Relaxed point defects in Zn4BeS5 (I-4m2)

Each is one defect in a periodic cell, named by the atoms that it adds and removes. Nearby atoms may have rearranged, and its site needn't be the most stable one. Unless it was free, the lattice is the bulk crystal's, which may come from another functional.

One Be vacancy (Be17S90Zn72, charge -2), relaxed in r2SCAN:
179
Lattice="-11.1786 -11.1786 0 -1.8631 -9.3155 13.3127 -14.9048 7.4524 0" pbc="T T T"
Be -7.455 -7.455 0
Be -18.598 -3.729 0
Be -14.891 -3.736 0.005
Be -11.174 -3.695 0.004
Be -7.454 -3.724 0
Be -3.725 -3.726 0.001
Be -18.628 -0.004 0.001
Be -14.907 -0.031 0
Be -11.191 0.012 0.003
Be -11.183 3.733 0.002
Be -11.176 -7.407 0.061
Be -14.904 3.68 0.064
S -14.924 -9.303 1.116
S -11.178 -9.144 1.115
S -22.336 -5.601 1.118
S -18.62 -5.593 1.123
S -14.9 -5.588 1.124
S -7.453 -5.58 1.126
S -11.178 -5.51 1.128
S -18.618 -1.865 1.125
S -14.903 -1.883 1.126
S -7.466 -1.86 1.122
S -3.745 -1.879 1.115
S -22.336 -1.847 1.117
S -11.187 -1.84 1.125
S -14.91 1.782 1.128
S -18.634 1.852 1.125
S -11.19 1.862 1.129
S -7.465 1.867 1.123
S -14.903 5.42 1.112
Zn -12.989 -9.286 2.437
Zn -9.366 -9.292 2.438
Zn -24.272 -5.611 2.439
Zn -1.808 -1.886 2.435
Zn -16.761 -9.307 2.499
Zn -20.501 -5.586 2.505
Zn -16.763 -5.589 2.513
Zn -13.034 -5.59 2.513
Zn -9.323 -5.59 2.516
Zn -5.592 -5.588 2.514
Zn -20.501 -1.852 2.506
Zn -16.768 -1.861 2.521
Zn -13.048 -1.859 2.523
Zn -9.322 -1.852 2.51
Zn -5.581 -1.868 2.499
Zn -16.769 1.87 2.516
Zn -13.06 1.868 2.523
Zn -9.326 1.874 2.512
S -13.039 -11.176 3.83
S -9.32 -11.178 3.835
S -16.771 -11.177 3.881
S -24.212 -7.458 3.905
S -20.487 -7.448 3.899
S -16.769 -7.449 3.899
S -13.054 -7.442 3.9
S -9.3 -7.444 3.899
S -5.572 -7.448 3.902
S -20.487 -3.722 3.89
S -16.764 -3.73 3.9
S -13.049 -3.722 3.904
S -9.315 -3.713 3.894
S -5.59 -3.726 3.897
S -1.882 -3.731 3.901
S -16.765 -0.003 3.905
S -13.042 -0.004 3.908
S -9.312 0.009 3.894
Zn -14.876 -11.171 5.225
Zn -11.182 -11.183 5.212
Zn -22.385 -3.729 5.234
Zn -18.621 -11.177 5.27
Zn -26.091 -7.469 5.261
Zn -22.358 -7.454 5.272
Zn -11.177 -7.455 5.251
Zn -18.624 -7.443 5.279
Zn -14.901 -7.44 5.279
Zn -7.447 -7.449 5.271
Zn -18.631 -3.722 5.28
Zn -14.905 -3.721 5.293
Zn -11.179 -3.732 5.275
Zn -7.451 -3.724 5.269
Zn -3.723 -3.735 5.284
Zn -18.621 -0.012 5.298
Zn -14.903 -0.006 5.294
Zn -11.173 -0.006 5.278
S -14.901 -13.026 6.642
S -11.188 -13.038 6.63
S -14.906 -9.321 6.643
S -11.181 -9.326 6.629
S -7.454 -9.323 6.642
S -22.368 -5.581 6.642
S -22.352 -9.318 6.654
S -18.627 -9.315 6.656
S -18.623 -5.584 6.666
S -14.92 -5.584 6.675
S -11.181 -5.594 6.65
S -7.456 -5.581 6.653
S -3.719 -5.595 6.675
S -18.625 -1.871 6.681
S -14.912 -1.864 6.684
S -11.181 -1.868 6.66
S -7.454 -1.857 6.655
S -14.915 1.86 6.673
Zn -16.761 -13.032 8.029
Zn -13.04 -13.047 8.031
Zn -9.332 -13.035 8.021
Zn -24.217 -9.309 8.041
Zn -20.494 -9.317 8.039
Zn -16.763 -9.307 8.037
Zn -13.038 -9.311 8.019
Zn -9.323 -9.314 8.02
Zn -20.505 -5.582 8.029
Zn -13.041 -5.586 8.04
Zn -9.32 -5.583 8.034
Zn -5.596 -5.59 8.041
Zn -9.317 -1.86 8.04
Zn -5.6 -9.314 8.051
Zn -16.773 -5.561 8.086
Zn -1.867 -5.622 8.085
Zn -16.77 -1.871 8.101
Zn -13.041 -1.863 8.066
S -16.761 -14.895 9.411
S -13.038 -14.9 9.422
S -24.21 -11.162 9.415
S -20.48 -11.177 9.418
S -16.76 -11.176 9.413
S -13.044 -11.176 9.408
S -9.32 -11.175 9.407
S -20.496 -7.454 9.412
S -16.77 -7.455 9.428
S -13.043 -7.461 9.412
S -9.323 -7.453 9.407
S -24.216 -7.438 9.413
S -5.596 -7.44 9.411
S -20.502 -3.738 9.408
S -13.035 -3.74 9.418
S -9.305 -3.726 9.416
S -16.772 -3.725 9.483
S -16.769 -0.01 9.478
Zn -18.62 -14.917 10.799
Zn -14.901 -14.913 10.807
Zn -11.17 -14.916 10.807
Zn -22.356 -11.184 10.8
Zn -18.62 -11.192 10.802
Zn -14.897 -11.183 10.799
Zn -11.176 -11.177 10.793
Zn -7.447 -11.175 10.795
Zn -22.354 -7.457 10.802
Zn -11.179 -7.453 10.797
Zn -7.448 -7.463 10.792
Zn -18.64 -7.445 10.813
Zn -14.899 -7.44 10.81
Zn -11.179 -3.721 10.799
Zn -26.063 -11.235 10.875
Zn -3.75 -7.511 10.875
Zn -18.662 -3.674 10.878
Zn -14.886 -3.677 10.877
S -18.635 -16.774 12.185
S -14.917 -16.75 12.192
S -11.163 -16.75 12.194
S -18.605 -13.052 12.192
S -25.913 -13.043 12.2
S -22.276 -13.042 12.184
S -14.898 -13.035 12.191
S -11.177 -13.03 12.187
S -7.461 -13.042 12.186
S -22.347 -9.316 12.188
S -18.632 -9.331 12.187
S -14.907 -9.322 12.188
S -11.203 -9.314 12.187
S -7.532 -9.317 12.183
S -3.894 -9.317 12.203
S -18.647 -5.609 12.197
S -14.891 -5.608 12.198
S -11.174 -5.591 12.186
Be -16.761 -16.775 13.311
Be -24.174 -13.041 13.251
Be -9.348 -9.312 13.309
Be -5.635 -9.317 13.25
Be -9.315 -5.59 13.306
